Relaxed crystal structures

Ca3Ta2O8 (I41/a), relaxed in HSE06:
{"group": "I4_1/a", "origin": 2, "cell": {"a": 11.686, "c": 10.035}, "sites": [["Ca", "4a", 0, 0.25, 0.125], ["Ca", "4b", 0, 0.25, 0.625], ["Ca", "16f", 0.127, 0.0499, 0.3987], ["Ta", "16f", 0.0808, 0.056, 0.8744], ["O", "16f", 0.0387, 0.4022, 0.0106], ["O", "16f", 0.0393, 0.4382, 0.7466], ["O", "16f", 0.0554, 0.3863, 0.4435], ["O", "16f", 0.1867, 0.4614, 0.2294]]}

CaAl2O4 (P21/m), relaxed in HSE06:
{"group": "P2_1/m", "cell": {"a": 5.548, "b": 3.767, "c": 7.044, "beta": 101.39}, "sites": [["Ca", "2e", 0.2311, 0.25, 0.4275], ["Al", "2e", 0.3465, 0.25, 0.8717], ["Al", "2e", 0.8442, 0.25, 0.8878], ["O", "2e", 0.0425, 0.25, 0.6972], ["O", "2e", 0.1434, 0.25, 0.0745], ["O", "2e", 0.5568, 0.25, 0.6936], ["O", "2e", 0.642, 0.25, 0.0714]]}

MgSb2O6 (P-31m), relaxed in HSE06:
{"group": "P-31m", "cell": {"a": 5.163, "c": 4.555}, "sites": [["Mg", "1a", 0, 0, 0], ["Sb", "2d", "1/3", "2/3", 0.5], ["O", "6k", 0.352, 0, 0.2672]]}
